Relaxed structures from a DFT study of C on As's site at the Ga core of the perfect 60° dislocation in GaAs (F-43m)

They can include metastable forms and reference structures, such as a clean host or a free molecule. Learned potentials proposed many of the starting structures, and made any amorphous part.

The defect in the dipole's cell (As287CGa288, charge +1), relaxed in r2SCAN:
576
Lattice="18.9511 -19.7375 -0.8986 22.6495 19.7375 0.508 0 0 16.0337" pbc="T T T"
As 23.013 -3.701 0.01
Ga 18.339 -2.875 -0.007
Ga 25.318 -2.857 0.006
Ga 23.189 -6.162 0.136
As 16.097 -3.749 0.081
As 30.304 -3.338 0.108
As 20.639 -16.859 0.208
Ga 23.02 -16.019 0.204
As 23.19 -13.55 0.234
Ga 25.556 -12.75 0.249
As 25.613 -10.256 0.227
Ga 20.93 -9.447 0.219
As 20.878 -6.985 0.158
As 27.969 -6.885 0.199
Ga 16.269 -6.192 0.219
Ga 30.297 -5.901 0.249
Ga 16.099 -16.043 0.26
As 16.268 -13.587 0.326
Ga 18.573 -12.742 0.262
As 18.623 -10.284 0.265
Ga 27.959 -9.408 0.265
Ga 14.067 -9.485 0.383
As 14.012 -7.06 0.386
Ga 11.645 -3.014 0.407
As 11.138 -0.641 0.381
As 11.783 -10.296 0.512
Ga 32.817 -2.733 0.496
Ga 9.476 -6.37 0.618
As 7.163 -7.056 0.724
As 9.471 -3.987 0.746
As 40.419 -0.438 0.662
As 33.443 -0.31 0.706
Ga 35.858 0.435 0.679
As 36.436 2.857 0.834
Ga 5.171 -2.854 0.876
Ga 1.189 0.44 1.045
Ga 32.122 3.954 1.003
Ga 34.437 7.034 0.959
As 5.707 -0.437 1.071
Ga 8.133 0.339 1.067
As 8.821 2.751 1.137
As 32.126 6.344 1.063
As 29.888 3.102 1.156
Ga 27.57 7.055 1.235
Ga 29.816 10.271 1.162
Ga 11.359 3.463 1.268
As 11.316 6.014 1.25
As 25.33 6.145 1.345
Ga 13.652 6.938 1.328
As 13.656 9.461 1.273
As 27.525 9.48 1.256
Ga 16.002 10.281 1.348
Ga 25.333 13.586 1.34
Ga 25.488 3.685 1.386
As 18.41 6.153 1.412
Ga 20.719 6.977 1.407
As 20.673 9.44 1.378
Ga 22.979 10.271 1.352
As 23.031 12.732 1.38
As 16.06 12.769 1.351
Ga 18.421 13.557 1.395
As 25.505 16.04 1.421
As 14.45 -0.533 1.55
As 16.259 2.84 1.468
As 23.23 2.854 1.51
Ga 18.567 3.687 1.499
As 18.615 16.023 1.455
Ga 20.988 16.859 1.463
As 21.406 -0.432 1.745
As 28.272 -0.376 1.707
Ga 16.685 0.392 1.673
Ga 23.683 0.42 1.718
As 19.521 -3.707 2.02
Ga 21.804 -2.876 1.984
As 26.62 -3.644 2.051
Ga 14.933 -2.92 2.066
Ga 28.984 -2.752 2.099
Ga 30.255 0.883 2.06
Ga 19.523 -16.024 2.217
Ga 22.037 -12.729 2.238
As 22.095 -10.263 2.226
Ga 24.427 -9.443 2.221
As 17.424 -7.008 2.224
As 24.394 -6.968 2.157
Ga 19.706 -6.165 2.153
Ga 26.722 -6.118 2.18
As 17.185 -16.887 2.253
As 19.706 -13.564 2.26
Ga 15.176 -12.733 2.343
As 29.119 -10.3 2.289
Ga 17.485 -9.458 2.273
As 31.468 -6.853 2.288
As 15.2 -10.296 2.374
Ga 12.873 -6.264 2.406
As 12.748 -3.85 2.393
Ga 10.64 -9.524 2.538
Ga 33.849 -6.11 2.451
As 34.005 -3.629 2.493
As 10.615 -7.125 2.597
Ga 36.435 -2.864 2.563
As 36.945 -0.43 2.671
Ga 39.329 0.414 2.668
Ga 6.076 -6.21 2.752
Ga 8.463 -3.089 2.791
Ga 32.553 0.716 2.783
As 6.161 -3.778 2.857
Ga 35.446 3.782 2.857
As 35.535 6.206 2.945
As 2.267 -0.414 3.044
As 33.159 3.075 2.98
As 9.048 -0.722 3.094
Ga 4.645 0.44 3.073
As 5.2 2.869 3.105
Ga 7.651 3.631 3.135
Ga 30.997 7.108 3.09
As 30.966 9.51 3.147
Ga 28.766 3.898 3.176
As 7.76 6.123 3.159
As 28.717 6.306 3.234
Ga 10.14 6.907 3.232
As 12.672 2.714 3.312
As 24.121 9.436 3.345
Ga 12.485 10.35 3.251
Ga 26.398 10.295 3.276
As 26.428 12.734 3.327
Ga 13.152 0.246 3.434
As 26.607 2.895 3.433
Ga 14.995 3.645 3.428
As 14.881 6.131 3.357
As 21.892 6.152 3.417
Ga 17.211 6.969 3.402
Ga 24.18 6.979 3.355
As 17.181 9.447 3.362
Ga 19.511 10.261 3.381
As 19.573 12.728 3.397
Ga 21.902 13.558 3.393
Ga 24.431 16.888 3.438
As 19.781 2.856 3.528
Ga 22.062 3.695 3.501
As 22.097 16.02 3.459
As 17.918 -0.437 3.72
Ga 20.191 0.41 3.712
Ga 27.072 0.478 3.696
As 24.843 -0.436 3.785
As 23.024 -3.703 4.016
Ga 18.342 -2.873 4.001
Ga 25.34 -2.874 4.013
Ga 23.188 -6.167 4.145
As 16.099 -3.746 4.09
As 20.636 -16.86 4.215
Ga 23.018 -16.021 4.211
As 23.187 -13.554 4.242
As 25.609 -10.267 4.236
Ga 20.931 -9.448 4.228
As 20.878 -6.986 4.167
As 27.962 -6.91 4.209
Ga 16.272 -6.189 4.227
As 30.34 -3.43 4.195
Ga 16.111 -16.041 4.271
As 16.273 -13.584 4.335
Ga 25.553 -12.757 4.258
Ga 18.577 -12.741 4.272
As 18.625 -10.283 4.274
Ga 27.956 -9.426 4.276
Ga 30.306 -5.979 4.277
Ga 14.071 -9.481 4.392
As 14.014 -7.057 4.394
Ga 11.646 -3.012 4.416
As 11.139 -0.639 4.391
As 11.786 -10.291 4.521
Ga 32.873 -2.747 4.498
Ga 9.477 -6.368 4.627
As 7.164 -7.052 4.734
As 40.416 -0.437 4.665
As 33.499 -0.325 4.741
Ga 35.901 0.435 4.697
As 9.472 -3.985 4.755
As 36.451 2.862 4.844
Ga 5.171 -2.855 4.885
Ga 32.137 3.963 5.016
Ga 34.442 7.04 4.969
As 5.706 -0.438 5.08
Ga 8.132 0.339 5.075
Ga 1.187 0.44 5.051
As 8.82 2.751 5.145
As 32.13 6.352 5.074
As 29.901 3.107 5.168
Ga 29.817 10.277 5.173
Ga 11.358 3.464 5.275
As 11.315 6.014 5.258
Ga 13.652 6.938 5.335
Ga 27.568 7.069 5.256
As 13.654 9.46 5.279
As 27.524 9.49 5.27
Ga 25.333 13.584 5.347
Ga 25.466 3.722 5.439
As 18.412 6.152 5.421
As 25.322 6.17 5.369
Ga 20.722 6.976 5.417
As 20.673 9.439 5.387
Ga 16.002 10.277 5.356
Ga 22.982 10.264 5.36
As 23.032 12.727 5.388
As 16.062 12.764 5.359
Ga 18.422 13.557 5.402
As 25.504 16.039 5.429
As 16.263 2.842 5.478
As 23.223 2.852 5.529
Ga 18.572 3.685 5.509
As 18.618 16.022 5.461
Ga 20.99 16.86 5.47
As 14.459 -0.53 5.558
Ga 16.697 0.394 5.681
As 21.383 -0.438 5.766
As 28.272 -0.357 5.811
Ga 23.649 0.414 5.755
As 19.524 -3.709 6.027
Ga 21.809 -2.881 5.992
As 26.612 -3.652 6.07
Ga 14.934 -2.918 6.074
Ga 28.961 -2.764 6.129
Ga 30.271 0.896 6.082
Ga 19.528 -16.023 6.227
Ga 22.038 -12.73 6.247
As 22.094 -10.263 6.235
Ga 24.427 -9.446 6.23
As 17.423 -7.008 6.232
As 24.393 -6.97 6.166
Ga 19.705 -6.166 6.163
Ga 26.724 -6.13 6.19
As 17.193 -16.887 6.265
As 19.708 -13.563 6.27
As 29.118 -10.308 6.301
Ga 17.486 -9.457 6.282
As 31.476 -6.88 6.316
Ga 15.18 -12.731 6.352
As 15.201 -10.295 6.383
Ga 12.874 -6.262 6.415
As 12.749 -3.849 6.401
Ga 10.641 -9.522 6.548
Ga 33.854 -6.122 6.461
As 34.016 -3.639 6.511
As 10.616 -7.123 6.606
Ga 36.447 -2.868 6.574
As 36.967 -0.435 6.691
Ga 39.344 0.414 6.681
Ga 6.076 -6.209 6.762
Ga 8.462 -3.089 6.8
Ga 32.573 0.721 6.79
As 6.161 -3.777 6.866
Ga 35.457 3.785 6.867
As 33.169 3.079 6.991
As 35.539 6.208 6.954
As 9.047 -0.721 7.102
As 2.263 -0.414 7.052
Ga 4.642 0.439 7.081
As 5.198 2.867 7.114
Ga 7.649 3.628 7.144
Ga 30.997 7.11 7.101
Ga 28.77 3.895 7.194
As 7.758 6.12 7.169
As 28.718 6.304 7.245
Ga 10.139 6.902 7.242
As 30.966 9.512 7.157
As 12.671 2.715 7.319
Ga 12.489 10.331 7.267
Ga 26.396 10.3 7.289
As 26.428 12.738 7.337
Ga 13.153 0.246 7.438
Ga 14.993 3.647 7.436
As 14.878 6.135 7.366
As 21.891 6.152 7.43
Ga 17.21 6.969 7.41
Ga 24.177 6.982 7.385
As 17.179 9.447 7.372
As 24.119 9.439 7.362
Ga 19.51 10.262 7.39
As 19.571 12.73 7.406
Ga 21.901 13.559 7.399
Ga 24.429 16.888 7.446
As 19.782 2.856 7.544
As 26.609 2.898 7.462
Ga 22.064 3.695 7.524
As 22.096 16.021 7.467
As 17.921 -0.436 7.737
Ga 20.195 0.41 7.742
As 24.84 -0.436 7.811
Ga 27.066 0.486 7.81
As 23.023 -3.703 8.027
Ga 18.342 -2.873 8.008
Ga 25.339 -2.874 8.04
As 16.099 -3.746 8.097
As 20.636 -16.86 8.226
Ga 23.018 -16.021 8.222
As 25.608 -10.266 8.246
Ga 20.93 -9.448 8.237
As 20.877 -6.986 8.176
As 27.96 -6.909 8.222
Ga 16.272 -6.189 8.236
Ga 23.187 -6.166 8.154
As 30.339 -3.429 8.203
Ga 16.114 -16.041 8.281
As 16.273 -13.584 8.345
As 23.188 -13.554 8.252
Ga 25.554 -12.757 8.267
Ga 18.577 -12.741 8.281
As 18.625 -10.283 8.283
Ga 27.956 -9.426 8.286
Ga 30.303 -5.978 8.29
Ga 14.07 -9.482 8.401
As 14.014 -7.058 8.403
Ga 11.645 -3.012 8.424
As 11.139 -0.638 8.396
As 11.786 -10.293 8.53
Ga 32.874 -2.746 8.507
Ga 9.476 -6.369 8.637
As 7.164 -7.054 8.743
As 40.417 -0.437 8.682
As 33.506 -0.327 8.747
Ga 35.907 0.434 8.707
As 9.472 -3.986 8.764
Ga 5.17 -2.854 8.894
As 36.455 2.861 8.853
Ga 32.133 3.959 9.025
Ga 34.442 7.038 8.978
As 5.705 -0.436 9.088
Ga 8.131 0.339 9.084
Ga 1.188 0.44 9.064
As 32.129 6.348 9.083
As 8.82 2.751 9.155
As 29.898 3.104 9.186
Ga 29.816 10.274 9.184
Ga 11.358 3.463 9.284
As 11.315 6.014 9.269
Ga 13.651 6.94 9.349
Ga 27.564 7.066 9.267
As 13.653 9.464 9.301
As 27.523 9.489 9.278
As 18.408 6.153 9.429
As 25.326 6.152 9.39
Ga 20.717 6.977 9.428
As 20.671 9.441 9.395
Ga 16.002 10.277 9.368
Ga 22.977 10.274 9.368
As 23.03 12.734 9.396
As 16.06 12.764 9.375
Ga 18.421 13.557 9.414
Ga 25.332 13.587 9.357
As 25.504 16.041 9.438
As 16.258 2.84 9.485
As 23.234 2.852 9.548
Ga 18.566 3.686 9.519
Ga 25.492 3.693 9.496
As 18.616 16.022 9.478
Ga 20.99 16.86 9.482
As 14.45 -0.534 9.564
Ga 16.684 0.392 9.688
As 21.413 -0.428 9.793
Ga 23.696 0.42 9.804
As 28.26 -0.349 9.928
As 19.52 -3.707 10.034
Ga 21.803 -2.875 9.999
As 26.616 -3.637 10.088
Ga 14.932 -2.921 10.082
Ga 28.978 -2.74 10.144
Ga 30.27 0.893 10.102
Ga 19.525 -16.024 10.238
As 22.095 -10.262 10.245
Ga 24.427 -9.442 10.239
As 17.424 -7.008 10.242
As 24.394 -6.966 10.175
Ga 19.706 -6.164 10.172
Ga 26.72 -6.112 10.198
As 17.188 -16.887 10.278
As 19.707 -13.564 10.28
Ga 22.038 -12.729 10.256
As 29.118 -10.3 10.313
Ga 17.485 -9.458 10.292
As 31.461 -6.842 10.347
Ga 15.177 -12.733 10.361
As 15.2 -10.297 10.392
Ga 12.872 -6.266 10.424
As 12.747 -3.852 10.409
Ga 33.848 -6.111 10.474
As 34.002 -3.631 10.53
Ga 10.637 -9.528 10.556
As 10.614 -7.128 10.615
Ga 36.437 -2.864 10.587
As 36.952 -0.432 10.711
Ga 39.334 0.414 10.696
Ga 6.075 -6.209 10.77
Ga 8.462 -3.089 10.808
Ga 32.572 0.715 10.791
As 6.16 -3.776 10.874
Ga 35.455 3.783 10.875
As 33.17 3.071 10.994
As 35.536 6.205 10.963
As 9.047 -0.722 11.111
As 2.266 -0.413 11.063
Ga 4.645 0.441 11.091
As 5.2 2.869 11.123
Ga 30.991 7.098 11.111
Ga 7.651 3.631 11.153
Ga 28.74 3.883 11.216
As 7.76 6.123 11.179
As 30.964 9.502 11.167
As 12.67 2.714 11.328
As 28.712 6.294 11.251
Ga 10.14 6.906 11.252
Ga 26.395 10.3 11.298
Ga 12.483 10.354 11.286
As 26.427 12.738 11.346
Ga 13.151 0.245 11.448
Ga 14.992 3.645 11.445
As 14.879 6.131 11.375
As 21.888 6.152 11.436
Ga 17.21 6.969 11.42
Ga 24.17 6.995 11.384
As 17.18 9.447 11.381
As 24.115 9.448 11.366
Ga 19.51 10.262 11.399
As 19.572 12.729 11.416
Ga 21.901 13.56 11.41
As 26.634 2.78 11.495
As 19.775 2.857 11.549
Ga 22.059 3.693 11.533
As 22.097 16.022 11.478
Ga 24.43 16.889 11.456
As 17.906 -0.44 11.739
Ga 20.174 0.409 11.739
As 24.931 -0.405 11.86
As 23.009 -3.699 12.029
Ga 18.338 -2.876 12.017
Ga 25.311 -2.849 12.045
As 16.095 -3.751 12.105
As 20.638 -16.859 12.235
Ga 23.02 -16.019 12.23
Ga 20.931 -9.447 12.246
As 20.879 -6.984 12.185
As 27.96 -6.889 12.229
Ga 16.267 -6.195 12.244
Ga 23.189 -6.159 12.163
Ga 27.271 0.326 12.151
Ga 16.104 -16.043 12.294
As 23.19 -13.55 12.261
Ga 25.556 -12.75 12.276
Ga 18.575 -12.741 12.291
As 18.625 -10.284 12.292
As 25.611 -10.257 12.255
Ga 27.958 -9.413 12.297
Ga 30.28 -5.91 12.324
As 30.283 -3.324 12.267
As 16.27 -13.587 12.354
Ga 14.061 -9.492 12.409
As 14.009 -7.066 12.412
Ga 11.645 -3.014 12.433
As 11.138 -0.64 12.406
As 11.776 -10.309 12.538
Ga 32.843 -2.718 12.518
Ga 9.476 -6.369 12.644
As 40.418 -0.437 12.69
Ga 35.876 0.435 12.727
As 7.163 -7.054 12.751
As 9.471 -3.986 12.772
As 33.467 -0.309 12.775
Ga 5.171 -2.854 12.902
As 36.441 2.858 12.866
Ga 32.106 3.909 13.03
Ga 34.422 7.017 12.986
As 5.707 -0.437 13.097
Ga 8.132 0.339 13.092
Ga 1.188 0.441 13.072
As 32.111 6.308 13.088
As 8.82 2.751 13.163
As 29.882 3.008 13.165
Ga 29.815 10.274 13.19
Ga 11.358 3.463 13.293
As 11.316 6.014 13.277
Ga 27.564 7.065 13.27
As 13.656 9.462 13.303
As 27.524 9.488 13.286
Ga 25.488 3.72 13.432
As 18.409 6.153 13.438
As 25.318 6.17 13.381
Ga 13.652 6.938 13.355
Ga 20.718 6.978 13.434
As 20.671 9.441 13.404
Ga 16.003 10.28 13.376
Ga 22.977 10.273 13.378
As 23.03 12.733 13.406
As 16.062 12.768 13.381
Ga 18.421 13.558 13.421
Ga 25.332 13.586 13.365
As 25.505 16.04 13.446
As 16.257 2.839 13.493
As 23.234 2.849 13.545
Ga 18.564 3.686 13.526
As 18.615 16.023 13.486
Ga 20.988 16.86 13.491
As 14.45 -0.535 13.574
Ga 16.684 0.392 13.697
As 21.37 -0.438 13.782
Ga 23.641 0.399 13.772
C 28.298 -0.285 13.865
As 19.516 -3.713 14.044
Ga 21.799 -2.88 14.007
Ga 28.79 -2.298 14.034
Ga 29.994 0.703 14.049
As 26.613 -3.573 14.074
Ga 14.932 -2.921 14.091
Ga 19.527 -16.021 14.245
Ga 24.437 -9.421 14.248
As 17.419 -7.015 14.249
As 24.414 -6.937 14.183
Ga 19.701 -6.17 14.179
Ga 26.749 -6.067 14.206
As 17.19 -16.887 14.284
As 19.711 -13.56 14.288
Ga 22.043 -12.721 14.264
As 22.104 -10.251 14.252
As 29.12 -10.3 14.318
Ga 17.478 -9.465 14.299
As 31.47 -6.854 14.332
Ga 15.16 -12.748 14.368
As 15.192 -10.308 14.399
Ga 12.871 -6.267 14.432
As 12.747 -3.853 14.418
Ga 33.85 -6.1 14.476
As 33.993 -3.619 14.533
Ga 10.636 -9.529 14.563
As 10.614 -7.129 14.622
Ga 36.428 -2.865 14.593
As 36.954 -0.433 14.713
Ga 39.334 0.414 14.702
Ga 6.075 -6.209 14.778
Ga 8.462 -3.089 14.817
Ga 32.365 0.666 14.781
As 6.161 -3.777 14.882
Ga 35.404 3.748 14.883
As 33.109 3.011 15.009
As 35.516 6.18 14.97
As 9.047 -0.722 15.119
As 2.267 -0.414 15.071
Ga 4.645 0.44 15.099
As 5.201 2.869 15.131
Ga 30.992 7.097 15.111
Ga 7.651 3.631 15.161
Ga 28.763 3.864 15.175
As 7.761 6.123 15.186
As 28.719 6.279 15.249
As 30.964 9.501 15.17
As 12.67 2.713 15.337
Ga 10.14 6.907 15.259
Ga 12.486 10.349 15.283
Ga 26.396 10.299 15.305
As 26.622 2.822 15.417
As 14.88 6.131 15.383
As 21.888 6.153 15.443
Ga 17.21 6.97 15.427
Ga 24.173 6.989 15.389
As 17.181 9.447 15.389
As 24.117 9.444 15.375
Ga 19.511 10.263 15.407
As 19.572 12.73 15.423
As 26.428 12.737 15.354
Ga 21.901 13.56 15.419
Ga 13.151 0.245 15.457
Ga 27.199 0.355 15.461
Ga 14.992 3.645 15.453
Ga 22.059 3.694 15.522
As 22.097 16.021 15.485
Ga 24.43 16.889 15.464
As 19.776 2.857 15.555
As 17.907 -0.439 15.75
Ga 20.175 0.41 15.747
As 24.9 -0.421 15.783
